Relaxed crystal structures

Gd2Ge2O7 (Fd-3m), relaxed in r2SCAN:
{"group": "Fd-3m", "origin": 2, "cell": {"a": 10.005}, "sites": [["Gd", "16d", 0.5, 0.5, 0.5], ["Ge", "16c", 0, 0, 0], ["O", "48f", 0.3248, 0.125, 0.125], ["O", "8b", 0.375, 0.375, 0.375]]}

Sm2Ge2O7 (P41212), relaxed in r2SCAN:
{"group": "P4_12_12", "cell": {"a": 6.933, "c": 12.631}, "sites": [["Sm", "8b", 0.1221, 0.3487, 0.1153], ["Ge", "8b", 0.0979, 0.156, 0.6282], ["O", "4a", 0.8036, 0.8036, 0], ["O", "8b", 0.025, 0.0752, 0.8765], ["O", "8b", 0.0603, 0.662, 0.1774], ["O", "8b", 0.1427, 0.3077, 0.2966]]}

Sm2Ge2O7 (Pnma), relaxed in r2SCAN:
{"group": "Pnma", "cell": {"a": 14.108, "b": 8.459, "c": 5.29}, "sites": [["Sm", "8d", 0.1245, 0.5129, 0.3361], ["Ge", "4c", 0.3159, 0.25, 0.3747], ["Ge", "4c", 0.5467, 0.25, 0.6268], ["O", "8d", 0.2647, 0.0797, 0.4981], ["O", "4c", 0.3461, 0.25, 0.0589], ["O", "4c", 0.4191, 0.25, 0.5769], ["O", "8d", 0.549, 0.0728, 0.7931], ["O", "4c", 0.6054, 0.25, 0.3376]]}
